Trigonal Ta5C3Sb2 from first principles

This crystal was modelled from Ti5C3P2 (R-3m; itself a constructed crystal) by replacing Ti by Ta, then replacing P by Sb.

Method
Our DFT code relaxed the cell in r2SCAN, with our DFT code's soft PAW datasets, plane waves to 500 eV, Gaussian smearing of 0.1 eV. A copy was also relaxed with the hybrid HSE06 (our DFT code) and the machine-learned potential PET-OMat-S.

Computing times, on virtual CPUs of a shared AMD EPYC server
Method | k-points | One run
r2SCAN (our DFT code) | 12×12×12 | 2.9 min on 1 CPU
r2SCAN (VASP) | 12×12×12 | not given
r2SCAN+SOC (our DFT code) | 12×12×12 | 3.9 min on 6 CPUs
HSE06 (our DFT code) | 11×11×11 | 64 s on 16 CPUs
HSE12s (our DFT code) | 11×11×11 | 75 s on 16 CPUs
PET-OMat-S | n/a | under 1 s on 1 CPU
One run is the wall time to compute the 10-atom cell from scratch, at fixed geometry with those k-points, plus any analysis of its bands, orbitals and charges, which differs between methods.

The formation energy's elemental references include diamond-cubic C. HSE06 tends to make a metal's bands too wide and its moments too large, so a GGA is often nearer to measurement. The density of states is a broadened average over interpolated bands, and can be 20% or more from the value at the Fermi level itself.

Structure
The crystal is trigonal (R-3m). Its primitive cell in JSON:
{"lattice_angstrom": [[0.0, 2.8728, 1.6586], [0.0, 0.0, -3.3173], [-15.5096, -0.9576, 1.6586]], "species": ["C", "C", "C", "Sb", "Sb", "Ta", "Ta", "Ta", "Ta", "Ta"], "fractional": [[0.5, 0.0, 0.5], [0.6389, 0.2778, 0.9166], [0.3611, 0.7222, 0.0834], [0.9035, 0.8071, 0.7106], [0.0965, 0.1929, 0.2894], [0.0, 0.0, 0.0], [0.8097, 0.6194, 0.429], [0.1903, 0.3806, 0.571], [0.7164, 0.4328, 0.1491], [0.2836, 0.5672, 0.8509]]}

Stability
At 0 K, PET-OMat-S finds no imaginary vibration in a supercell of 40 atoms.

Properties
Property | Method and value
Formation energy (eV/atom) | r2SCAN gives −0.402, HSE06 gives −0.440, PET-OMat-S gives −0.365
Volume per atom (Å³) | r2SCAN gives 14.78, HSE06 gives 14.63, PET-OMat-S gives 14.90
Bulk modulus (GPa) | PET-OMat-S gives 195
Density of states at E_F (states/eV per atom) | r2SCAN gives 0.50, HSE06 gives 0.43

It has no band gap in r2SCAN, and the states at the Fermi level are mainly Ta d. It has none in HSE06 or HSE12s either.